Relaxed structures from a DFT study of cleavage through a sheet of interstitial N in the (111) plane of Si (Fd-3m); 1.95 N per nm² or 1 per 4 primitive cells of the plane, neutral cell, cut between atomic planes 2.36 Å apart

They can include metastable forms, forms that only their symmetry keeps from distorting, and reference structures, such as a clean host or a free molecule. Many lattices were held, and may come from another functional. Learned potentials proposed many of the starting structures, and made any amorphous part.

A slab (1 N and 48 Si atoms), relaxed in r2SCAN with the first 16 atoms held:
49
Lattice="7.6933 0 0 3.8467 6.6626 0 0 0 29" pbc="T T F"
Si 0 0 12.532
Si 3.847 0 12.532
Si 1.923 3.331 12.532
Si 5.77 3.331 12.532
Si 1.923 1.11 13.317
Si 5.77 1.11 13.317
Si 3.847 4.442 13.317
Si 7.693 4.442 13.317
Si 1.923 1.11 15.672
Si 5.77 1.11 15.672
Si 3.847 4.442 15.672
Si 7.693 4.442 15.672
Si 3.847 2.221 16.458
Si 7.693 2.221 16.458
Si 5.77 5.552 16.458
Si 9.617 5.552 16.458
Si 3.848 1.144 5.849
Si 7.695 1.143 5.85
Si 1.925 0.018 6.337
Si 5.771 0.019 6.338
Si 5.771 4.503 7.118
Si 9.617 4.503 7.119
Si 3.848 3.114 7.168
Si 7.694 3.113 7.169
Si 5.771 5.482 9.336
Si 9.617 5.482 9.336
Si 3.847 2.284 9.402
Si 7.694 2.284 9.404
Si 3.847 6.652 10.077
Si 7.694 6.654 10.077
Si 1.924 3.318 10.25
Si 5.77 3.318 10.25
Si 7.679 2.285 18.804
Si 5.736 5.547 18.784
Si 9.632 5.546 18.778
Si 3.852 2.14 18.911
Si 7.682 0.057 19.525
Si 1.945 3.343 19.579
Si 5.74 3.361 19.627
Si 7.686 6.51 19.671
Si 7.689 0.29 21.853
Si 9.485 3.904 21.878
Si 7.699 5.45 21.878
Si 5.861 3.825 21.958
Si 3.828 4.779 22.64
Si 1.436 1.803 22.88
Si 6.381 1.79 23.115
Si 4.233 0.742 23.197
N 2.878 1.524 23.665

A slab (1 N and 48 Si atoms), relaxed in r2SCAN with the first 16 atoms held:
49
Lattice="7.6933 0 0 3.8467 6.6626 0 0 0 29" pbc="T T F"
Si 0 0 12.532
Si 3.847 0 12.532
Si 1.923 3.331 12.532
Si 5.77 3.331 12.532
Si 1.923 1.11 13.317
Si 5.77 1.11 13.317
Si 3.847 4.442 13.317
Si 7.693 4.442 13.317
Si 1.923 1.11 15.672
Si 5.77 1.11 15.672
Si 3.847 4.442 15.672
Si 7.693 4.442 15.672
Si 3.847 2.221 16.458
Si 7.693 2.221 16.458
Si 5.77 5.552 16.458
Si 9.617 5.552 16.458
Si 3.849 1.145 5.858
Si 7.696 1.145 5.858
Si 1.926 0.015 6.329
Si 5.773 0.015 6.328
Si 5.772 4.504 7.119
Si 9.619 4.504 7.118
Si 3.849 3.118 7.167
Si 7.696 3.118 7.167
Si 5.772 5.481 9.337
Si 9.618 5.482 9.336
Si 3.848 2.283 9.401
Si 7.696 2.283 9.401
Si 3.848 6.653 10.077
Si 7.695 6.653 10.077
Si 1.925 3.317 10.249
Si 5.772 3.315 10.249
Si 5.767 5.569 18.746
Si 9.614 5.563 18.745
Si 3.859 2.25 18.901
Si 7.676 2.25 18.901
Si 3.834 6.628 19.573
Si 7.7 6.628 19.574
Si 5.767 3.412 19.679
Si 9.614 3.391 19.654
Si 3.841 5.757 21.782
Si 7.687 5.756 21.782
Si 9.611 4.328 21.888
Si 5.763 4.395 21.873
Si 1.916 2.142 22.764
Si 3.722 0.834 23.327
Si 7.801 0.836 23.326
Si 5.761 1.896 23.26
N 5.757 3.523 23.295

A slab (1 N and 48 Si atoms), relaxed in r2SCAN with the first 16 atoms held:
49
Lattice="7.6933 0 0 3.8467 6.6626 0 0 0 29" pbc="T T F"
Si 3.845 0 12.532
Si 7.691 0 12.532
Si 5.768 3.331 12.532
Si 9.615 3.331 12.532
Si 1.921 1.11 13.317
Si 5.768 1.11 13.317
Si 3.845 4.442 13.317
Si 7.691 4.442 13.317
Si 1.921 1.11 15.672
Si 5.768 1.11 15.672
Si 3.845 4.442 15.672
Si 7.691 4.442 15.672
Si 3.845 2.221 16.458
Si 7.691 2.221 16.458
Si 5.768 5.552 16.458
Si 9.615 5.552 16.458
Si 7.691 1.152 5.848
Si 3.845 1.151 5.853
Si 1.921 0.029 6.342
Si 5.768 0.029 6.342
Si 5.769 4.512 7.123
Si 9.614 4.512 7.123
Si 3.845 3.122 7.17
Si 7.691 3.12 7.17
Si 5.769 5.483 9.34
Si 9.614 5.483 9.34
Si 3.845 2.287 9.402
Si 7.691 2.284 9.403
Si 3.845 6.653 10.078
Si 7.691 6.656 10.078
Si 1.921 3.319 10.251
Si 5.769 3.319 10.251
Si 7.691 2.309 18.844
Si 5.716 5.56 18.777
Si 9.667 5.56 18.777
Si 3.845 2.087 18.864
Si 7.691 0.093 19.601
Si 1.993 3.351 19.558
Si 5.696 3.351 19.558
Si 7.691 6.446 19.696
Si 5.482 3.921 21.821
Si 9.901 3.921 21.821
Si 7.691 5.258 21.859
Si 3.845 6.468 21.93
N 3.845 4.674 22.032
Si 3.845 0.689 22.843
Si 1.85 1.813 22.814
Si 5.84 1.813 22.814
Si 7.691 0.978 23.93

A slab (1 N and 48 Si atoms), relaxed in r2SCAN with the first 16 atoms held:
49
Lattice="7.6933 0 0 3.8467 6.6626 0 0 0 29" pbc="T T F"
Si 3.845 0 12.532
Si 7.692 0 12.532
Si 5.768 3.331 12.532
Si 9.615 3.331 12.532
Si 1.922 1.11 13.317
Si 5.768 1.11 13.317
Si 3.845 4.442 13.317
Si 7.692 4.442 13.317
Si 1.922 1.11 15.672
Si 5.768 1.11 15.672
Si 3.845 4.442 15.672
Si 7.692 4.442 15.672
Si 3.845 2.221 16.458
Si 7.692 2.221 16.458
Si 5.768 5.552 16.458
Si 9.615 5.552 16.458
Si 3.845 1.142 5.848
Si 7.692 1.142 5.848
Si 1.922 0.019 6.335
Si 5.768 0.018 6.337
Si 5.768 4.504 7.118
Si 9.615 4.503 7.118
Si 3.845 3.113 7.166
Si 7.691 3.113 7.166
Si 5.768 5.48 9.337
Si 9.615 5.477 9.337
Si 3.846 2.281 9.401
Si 7.691 2.281 9.401
Si 3.844 6.651 10.076
Si 7.693 6.651 10.076
Si 1.922 3.312 10.249
Si 5.768 3.316 10.25
Si 5.768 5.466 18.77
Si 9.615 5.636 18.76
Si 3.781 2.236 18.872
Si 7.755 2.236 18.872
Si 5.768 3.239 19.617
Si 3.895 6.631 19.571
Si 7.642 6.631 19.571
Si 9.615 3.491 19.698
Si 4.127 5.993 21.85
Si 7.41 5.993 21.85
Si 9.615 4.599 21.895
Si 5.768 3.492 21.962
N 5.768 5.276 22.125
Si 3.907 1.428 22.858
Si 7.63 1.428 22.858
Si 1.922 2.56 23.004
Si 5.768 2.273 23.933

A slab (1 N and 48 Si atoms, net moment 1 μB), relaxed in r2SCAN with the first 16 atoms held:
49
Lattice="7.6933 0 0 3.8467 6.6626 0 0 0 29" pbc="T T F"
Si 0 0 12.532
Si 3.847 0 12.532
Si 1.923 3.331 12.532
Si 5.77 3.331 12.532
Si 1.923 1.11 13.317
Si 5.77 1.11 13.317
Si 3.847 4.442 13.317
Si 7.693 4.442 13.317
Si 1.923 1.11 15.672
Si 5.77 1.11 15.672
Si 3.847 4.442 15.672
Si 7.693 4.442 15.672
Si 3.847 2.221 16.458
Si 7.693 2.221 16.458
Si 5.77 5.552 16.458
Si 9.617 5.552 16.458
Si 7.693 1.142 5.849
Si 3.846 1.141 5.855
Si 1.922 0.016 6.337
Si 5.77 0.016 6.337
Si 5.77 4.502 7.118
Si 9.615 4.502 7.118
Si 3.846 3.115 7.168
Si 7.693 3.112 7.169
Si 5.77 5.482 9.335
Si 9.615 5.482 9.336
Si 3.846 2.285 9.402
Si 7.693 2.283 9.404
Si 3.846 6.652 10.077
Si 7.693 6.655 10.077
Si 1.923 3.318 10.25
Si 5.769 3.318 10.25
Si 7.682 2.283 18.804
Si 5.738 5.546 18.783
Si 9.637 5.543 18.777
Si 3.855 2.136 18.909
Si 7.686 0.056 19.528
Si 1.948 3.34 19.584
Si 5.743 3.36 19.628
Si 7.69 6.505 19.671
Si 7.686 0.284 21.851
Si 9.482 3.883 21.881
Si 7.705 5.443 21.883
Si 5.873 3.813 21.957
Si 3.831 4.767 22.65
Si 1.43 1.785 22.895
Si 6.395 1.788 23.133
Si 4.234 0.737 23.203
N 2.878 1.514 23.677

A periodic cell of the crystal with a sheet of the guest (1 N and 48 Si atoms), relaxed in r2SCAN with its height free:
49
Lattice="7.6933 0 0 3.8467 6.6626 0 0 0 18.8616" pbc="T T T"
Si 2.249 0.924 1.193
Si 5.93 1.081 1.215
Si 7.799 4.32 1.215
Si 3.912 4.406 1.194
Si 7.943 2.078 1.903
Si 4.019 2.196 2.029
Si 5.879 5.417 2.029
Si 9.688 5.512 1.982
Si 7.826 2.145 4.292
Si 9.678 5.518 4.341
Si 3.941 2.196 4.369
Si 5.84 5.484 4.369
Si 2.003 3.3 5.134
Si 5.886 3.265 5.118
Si 3.915 6.611 5.134
Si 7.752 6.63 5.126
Si 1.946 3.326 7.493
Si 5.802 3.314 7.469
Si 3.864 6.648 7.493
Si 7.708 6.656 7.48
Si 1.935 1.105 8.273
Si 5.779 1.108 8.259
Si 3.871 4.429 8.287
Si 7.701 4.437 8.259
Si 1.887 1.133 10.632
Si 5.723 1.148 10.603
Si 7.638 4.466 10.603
Si 3.803 4.468 10.663
Si 3.801 2.238 11.44
Si 7.645 2.25 11.392
Si 5.733 5.585 11.44
Si 9.532 5.602 11.37
Si 7.596 2.278 13.745
Si 9.371 5.695 13.709
Si 3.729 2.291 13.807
Si 5.651 5.621 13.807
Si 7.499 0.027 14.435
Si 9.497 3.489 14.435
Si 5.68 3.384 14.541
Si 3.612 0.137 14.776
Si 9.551 3.545 16.757
Si 11.323 6.615 16.757
Si 5.737 3.352 16.891
Si 1.598 1.299 17.066
Si 3.788 0.035 17.249
Si 5.757 1.153 17.732
Si 7.651 4.433 17.732
Si 3.828 4.454 17.691
N 2.583 0.731 18.352

A periodic cell of the crystal with a sheet of the guest (1 N and 48 Si atoms), relaxed in r2SCAN with its height free:
49
Lattice="7.6933 0 0 3.8467 6.6626 0 0 0 18.9494" pbc="T T T"
Si 1.935 1.179 1.189
Si 5.79 1.19 1.191
Si 3.87 4.521 1.261
Si 7.739 4.561 1.282
Si 3.857 2.284 1.986
Si 7.716 2.307 1.975
Si 5.792 5.637 2.042
Si 9.659 5.651 2.035
Si 7.699 2.271 4.343
Si 3.864 2.265 4.351
Si 5.781 5.616 4.389
Si 9.639 5.606 4.38
Si 5.781 3.381 5.144
Si 9.628 3.373 5.136
Si 3.867 0.05 5.159
Si 7.701 0.058 5.161
Si 3.856 0.027 7.512
Si 7.685 0.028 7.507
Si 5.772 3.358 7.506
Si 9.617 3.352 7.498
Si 1.919 1.123 8.271
Si 5.771 1.139 8.309
Si 3.843 4.465 8.288
Si 7.697 4.465 8.294
Si 1.9 1.087 10.613
Si 3.83 4.442 10.649
Si 5.76 1.123 10.667
Si 7.694 4.447 10.655
Si 3.796 2.206 11.395
Si 7.705 2.22 11.43
Si 5.759 5.539 11.444
Si 9.611 5.562 11.452
Si 3.757 2.169 13.734
Si 7.738 2.194 13.787
Si 5.753 5.508 13.813
Si 9.609 5.546 13.816
Si 5.723 3.222 14.412
Si 3.849 6.646 14.601
Si 7.672 6.634 14.598
Si 9.613 3.347 14.657
Si 5.414 2.867 16.668
Si 0.084 0.053 16.957
Si 3.814 0.059 16.959
Si 9.612 3.49 17.042
N 5.872 4.185 17.649
Si 5.796 0.928 17.79
Si 1.95 1.251 17.77
Si 4.11 4.573 17.877
Si 7.549 4.635 17.907

A periodic cell of the crystal with a sheet of the guest (1 N and 48 Si atoms), relaxed in r2SCAN with its height free:
49
Lattice="7.6933 0 0 3.8467 6.6626 0 0 0 18.8938" pbc="T T T"
Si 5.914 0.858 1.04
Si 1.706 1.149 1.202
Si 3.999 4.312 1.209
Si 7.726 4.492 1.192
N 4.338 0.843 1.609
Si 7.512 2.282 1.96
Si 9.77 5.377 1.968
Si 5.807 5.599 1.98
Si 3.561 2.228 2.14
Si 7.599 2.245 4.329
Si 5.743 5.583 4.337
Si 9.599 5.577 4.317
Si 3.722 2.287 4.466
Si 3.823 0.026 5.118
Si 7.664 0.023 5.123
Si 5.703 3.369 5.146
Si 9.495 3.385 5.18
Si 3.831 0.007 7.481
Si 7.671 0.017 7.484
Si 5.736 3.35 7.503
Si 9.558 3.353 7.523
Si 1.907 1.119 8.272
Si 5.751 1.122 8.279
Si 3.81 4.457 8.279
Si 7.654 4.462 8.307
Si 1.926 1.109 10.631
Si 5.769 1.112 10.639
Si 3.838 4.445 10.639
Si 7.688 4.443 10.652
Si 3.848 2.221 11.426
Si 7.7 2.215 11.427
Si 5.771 5.55 11.416
Si 9.614 5.554 11.435
Si 3.867 2.211 13.786
Si 7.724 2.198 13.786
Si 5.804 5.53 13.762
Si 9.632 5.543 13.794
Si 3.892 6.626 14.546
Si 1.949 3.321 14.581
Si 5.803 3.312 14.563
Si 7.707 6.654 14.583
Si 1.959 3.318 16.942
Si 5.835 3.294 16.919
Si 3.949 6.588 16.892
Si 7.727 6.654 16.946
Si 5.882 1.039 17.607
Si 1.955 1.108 17.747
Si 3.914 4.374 17.736
Si 7.734 4.433 17.729

A periodic cell of the crystal with a sheet of the guest (1 N and 48 Si atoms, net moment 1 μB), relaxed in r2SCAN with its height free:
49
Lattice="7.6933 0 0 3.8467 6.6626 0 0 0 18.9556" pbc="T T T"
Si 1.933 1.176 1.188
Si 5.785 1.191 1.185
Si 3.863 4.528 1.262
Si 7.734 4.554 1.291
Si 3.853 2.287 1.981
Si 7.712 2.3 1.979
Si 5.787 5.637 2.045
Si 9.652 5.653 2.037
Si 3.862 2.267 4.347
Si 7.697 2.27 4.346
Si 5.78 5.618 4.392
Si 9.636 5.609 4.382
Si 5.779 3.382 5.146
Si 9.627 3.374 5.135
Si 3.866 0.053 5.16
Si 7.7 0.058 5.165
Si 3.859 0.029 7.511
Si 7.688 0.029 7.512
Si 5.773 3.359 7.508
Si 9.619 3.354 7.497
Si 1.924 1.125 8.271
Si 5.772 1.14 8.311
Si 3.845 4.466 8.292
Si 7.699 4.466 8.293
Si 1.909 1.09 10.613
Si 5.763 1.122 10.669
Si 3.833 4.442 10.653
Si 7.697 4.445 10.654
Si 3.804 2.208 11.407
Si 7.711 2.217 11.425
Si 5.764 5.542 11.441
Si 9.613 5.561 11.455
Si 3.767 2.179 13.75
Si 7.743 2.192 13.778
Si 5.76 5.518 13.809
Si 9.61 5.544 13.819
Si 5.744 3.236 14.413
Si 3.851 6.646 14.599
Si 7.677 6.639 14.605
Si 9.61 3.346 14.666
Si 5.462 2.878 16.667
Si 0.075 0.04 16.954
Si 3.801 0.043 16.968
Si 9.598 3.483 17.054
N 5.849 4.186 17.7
Si 5.786 0.92 17.787
Si 1.934 1.242 17.774
Si 4.102 4.582 17.886
Si 7.536 4.616 17.925

A periodic cell of the crystal with a sheet of the guest (1 N and 48 Si atoms, net moment 0.9 μB), relaxed in r2SCAN with its height free:
49
Lattice="7.6933 0 0 3.8467 6.6626 0 0 0 18.8855" pbc="T T T"
Si 2.239 0.929 1.215
Si 5.921 1.083 1.205
Si 7.793 4.325 1.205
Si 3.907 4.408 1.188
Si 7.931 2.084 1.903
Si 4.016 2.2 2.033
Si 5.874 5.417 2.033
Si 9.684 5.514 1.976
Si 7.822 2.148 4.292
Si 9.677 5.518 4.336
Si 3.943 2.198 4.372
Si 5.838 5.481 4.372
Si 2.002 3.3 5.131
Si 5.887 3.265 5.125
Si 3.914 6.611 5.131
Si 7.752 6.63 5.125
Si 1.95 3.323 7.491
Si 5.808 3.31 7.474
Si 3.868 6.645 7.491
Si 7.713 6.652 7.479
Si 1.94 1.102 8.272
Si 5.784 1.103 8.26
Si 3.876 4.426 8.283
Si 7.707 4.434 8.26
Si 1.897 1.126 10.632
Si 5.733 1.14 10.606
Si 7.65 4.46 10.606
Si 3.817 4.459 10.657
Si 3.811 2.232 11.441
Si 7.655 2.244 11.395
Si 5.743 5.579 11.441
Si 9.55 5.591 11.366
Si 7.609 2.271 13.749
Si 9.41 5.672 13.701
Si 3.749 2.272 13.81
Si 5.678 5.612 13.81
Si 7.524 0.019 14.444
Si 9.516 3.469 14.444
Si 5.692 3.377 14.551
Si 3.67 0.103 14.759
Si 9.536 3.547 16.771
Si 11.314 6.626 16.771
Si 5.73 3.355 16.904
Si 1.593 1.302 17.113
Si 3.756 0.053 17.255
Si 5.733 1.156 17.743
Si 3.82 4.458 17.702
Si 7.636 4.452 17.743
N 2.573 0.736 18.403
